Relaxed structures: Fm-3m Ag(110) on R3c BiFeO3(11-20)

4 cells of Ag(110) on 1 of BiFeO3(11-20), with [1-10] along [1-10-1]; the film is strained by −3.0% and −3.7% in the plane and +4.1% along its normal. The learned potential PET-MAD placed the film on the substrate, for up to three pairs of terminations. DFT then relaxed up to 6 Å on each side of the interface, with the rest of the substrate held and the rest of the film rigid, and the same atoms of each slab alone.

The interface (Ag32Bi14Fe14O42), relaxed in r2SCAN+rVV10:
102
Lattice="5.5861 0 0 0.056 7.88 0 0 0 44.8" pbc="T T F"
O 1.522 2.334 6.739
O 3.666 6.381 6.897
O 0.535 4.787 7.214
Bi 2.455 4.112 7.586
Fe 5.257 6.23 7.799
Bi 2.62 0.006 8.028
O 0.269 0.144 8.019
Fe 0.297 2.053 8.025
O 4.515 2.692 9.064
O 2.014 6.145 9.162
O 1.663 2.656 9.388
O 4.798 6.052 9.627
O 3.372 0.372 10.265
Fe 3.112 2.246 10.616
Bi 0.065 3.957 10.643
Fe 3.115 6.069 10.671
Bi 0.062 7.845 10.683
O 3.373 4.194 11.033
O 4.91 2.113 11.764
O 1.757 6.564 11.965
O 4.549 6.59 12.147
O 2.11 2.106 12.294
O 0.609 4.245 13.034
Bi 2.832 0.027 13.418
Fe 0.333 2.194 13.418
Bi 2.86 3.967 13.418
Fe 0.361 6.134 13.418
O 0.581 0.304 13.802
O 2.138 6.046 14.542
O 4.521 2.65 14.689
O 1.728 2.65 14.926
O 4.931 6.046 15.073
O 3.374 0.304 15.813
Bi 0.039 0.027 16.197
Fe 3.126 2.194 16.197
Bi 0.067 3.967 16.197
Fe 3.154 6.134 16.197
O 3.402 4.245 16.581
O 4.903 2.106 17.321
O 1.756 6.59 17.468
O 4.549 6.59 17.705
O 2.11 2.106 17.852
O 0.609 4.245 18.592
Bi 2.832 0.027 18.976
Fe 0.333 2.194 18.976
Bi 2.86 3.967 18.976
Fe 0.361 6.134 18.976
O 0.581 0.304 19.36
O 2.138 6.046 20.1
O 4.52 2.704 20.249
O 1.741 2.669 20.472
O 4.912 5.974 20.634
O 3.358 0.286 21.3
Bi 5.583 0.008 21.717
Bi 0.045 3.978 21.693
Fe 3.122 2.16 21.756
Fe 3.094 6.148 21.861
O 3.439 4.228 22.296
O 4.909 2.021 22.789
O 1.599 6.39 22.972
O 2.031 2.137 23.343
O 4.431 6.716 23.272
Fe 0.282 6.083 24.272
O 0.356 4.21 24.372
Fe 0.162 2.304 24.485
Bi 2.798 3.73 24.593
Bi 2.714 0.313 25.232
O 0.682 7.439 25.445
O 4.153 2.208 25.469
O 1.574 2.135 25.793
Ag 1.207 6.545 27.531
Ag 3.999 6.612 27.503
Ag 4.011 2.675 27.714
Ag 1.189 2.714 27.854
Ag 2.585 0.611 29.088
Ag 5.369 0.614 29.121
Ag 2.619 4.712 29.097
Ag 5.388 4.721 29.093
Ag 1.198 2.654 30.622
Ag 3.987 2.663 30.557
Ag 1.227 6.598 30.656
Ag 4.024 6.597 30.687
Ag 2.587 0.705 32.124
Ag 5.373 0.705 32.133
Ag 2.613 4.608 32.115
Ag 5.402 4.605 32.126
Ag 1.201 2.655 33.635
Ag 3.994 2.655 33.635
Ag 1.229 6.595 33.635
Ag 4.022 6.595 33.635
Ag 2.587 0.685 35.127
Ag 5.38 0.685 35.127
Ag 2.615 4.625 35.127
Ag 5.407 4.625 35.127
Ag 1.201 2.656 36.663
Ag 3.994 2.656 36.663
Ag 1.229 6.596 36.663
Ag 4.022 6.596 36.663
Ag 2.582 0.686 38.09
Ag 5.375 0.686 38.09
Ag 2.61 4.626 38.09
Ag 5.403 4.626 38.09

The strained slab of Fm-3m Ag(110) alone (Ag32), relaxed in r2SCAN+rVV10:
32
Lattice="5.5861 0 0 0.056 7.88 0 0 0 24" pbc="T T F"
Ag 1.201 2.645 6.792
Ag 3.994 2.645 6.792
Ag 1.229 6.585 6.792
Ag 4.022 6.585 6.792
Ag 2.585 0.674 8.219
Ag 5.378 0.674 8.219
Ag 2.613 4.614 8.219
Ag 5.406 4.614 8.219
Ag 1.203 2.643 9.754
Ag 3.996 2.643 9.754
Ag 1.231 6.583 9.754
Ag 4.024 6.583 9.754
Ag 2.584 0.672 11.246
Ag 5.377 0.672 11.246
Ag 2.612 4.612 11.246
Ag 5.405 4.612 11.246
Ag 1.201 2.641 12.754
Ag 3.994 2.641 12.754
Ag 1.228 6.581 12.754
Ag 4.022 6.581 12.754
Ag 2.586 0.671 14.246
Ag 5.379 0.671 14.246
Ag 2.614 4.611 14.246
Ag 5.407 4.611 14.246
Ag 1.2 2.642 15.781
Ag 3.994 2.642 15.781
Ag 1.228 6.582 15.781
Ag 4.022 6.582 15.781
Ag 2.582 0.672 17.208
Ag 5.375 0.672 17.208
Ag 2.61 4.612 17.208
Ag 5.403 4.612 17.208

The interface (Ag32Bi14Fe14O42), relaxed in r2SCAN+rVV10:
102
Lattice="5.5861 0 0 0.056 7.88 0 0 0 44.8" pbc="T T F"
O 1.236 6.651 6.717
O 1.953 2.045 7.073
Bi 2.511 0.028 7.717
O 0.556 4.12 7.72
Bi 2.807 3.88 7.971
Fe 0.474 5.918 8.209
Fe 0.45 2.299 8.333
O 0.591 0.458 8.644
O 2.131 5.901 9.216
O 4.46 2.699 9.313
O 1.821 2.822 9.64
O 4.902 6.094 9.654
O 3.373 0.312 10.478
Fe 3.163 2.195 10.84
Fe 3.128 6.19 10.801
Bi 0.006 0.077 10.859
Bi 5.613 4.102 10.94
O 3.432 4.306 11.258
O 4.884 2.174 11.962
O 1.757 6.551 12.124
O 4.549 6.59 12.324
O 2.11 2.106 12.471
O 0.609 4.245 13.211
Bi 2.832 0.027 13.595
Fe 0.333 2.194 13.595
Bi 2.86 3.967 13.595
Fe 0.361 6.134 13.595
O 0.581 0.304 13.979
O 2.138 6.046 14.719
O 4.521 2.65 14.866
O 1.728 2.65 15.103
O 4.931 6.046 15.25
O 3.374 0.304 15.99
Bi 0.039 0.027 16.374
Fe 3.126 2.194 16.374
Bi 0.067 3.967 16.374
Fe 3.154 6.134 16.374
O 3.402 4.245 16.758
O 4.903 2.106 17.498
O 1.756 6.59 17.645
O 4.549 6.59 17.882
O 2.11 2.106 18.029
O 0.609 4.245 18.769
Bi 2.832 0.027 19.153
Fe 0.333 2.194 19.153
Bi 2.86 3.967 19.153
Fe 0.361 6.134 19.153
O 0.581 0.304 19.537
O 2.138 6.046 20.277
O 4.527 2.642 20.438
O 1.735 2.659 20.651
O 4.953 6.042 20.845
O 3.413 0.305 21.481
Bi 0.034 0.061 21.905
Fe 3.127 2.187 21.924
Bi 0.044 3.964 21.947
Fe 3.166 6.139 21.928
O 3.381 4.248 22.352
O 4.874 2.105 23.121
O 1.812 6.708 23.187
O 2.08 1.914 23.475
O 4.499 6.645 23.498
O 0.68 4.247 24.261
Fe 0.518 2.047 24.608
Fe 0.401 6.165 24.63
Bi 2.804 3.992 24.801
Bi 2.899 7.848 24.756
O 0.569 0.229 25.141
O 2.237 5.934 25.681
O 1.707 2.613 26.058
Ag 0.406 5.694 27.503
Ag 0.306 1.59 27.578
Ag 3.151 1.637 27.603
Ag 3.251 5.674 27.714
Ag 4.592 3.656 29.011
Ag 1.774 3.673 29.05
Ag 1.803 7.607 29.125
Ag 4.608 7.63 29.101
Ag 0.372 1.722 30.586
Ag 3.166 1.723 30.587
Ag 0.393 5.622 30.561
Ag 3.195 5.615 30.595
Ag 1.777 3.672 32.088
Ag 4.573 3.669 32.097
Ag 1.807 7.609 32.085
Ag 4.601 7.604 32.073
Ag 0.368 1.702 33.597
Ag 3.161 1.702 33.597
Ag 0.396 5.642 33.597
Ag 3.189 5.642 33.597
Ag 1.781 3.672 35.089
Ag 4.574 3.672 35.089
Ag 1.809 7.612 35.089
Ag 4.602 7.612 35.089
Ag 0.368 1.703 36.625
Ag 3.161 1.703 36.625
Ag 0.396 5.643 36.625
Ag 3.189 5.643 36.625
Ag 1.776 3.673 38.051
Ag 4.57 3.673 38.051
Ag 1.804 7.613 38.051
Ag 4.598 7.613 38.051
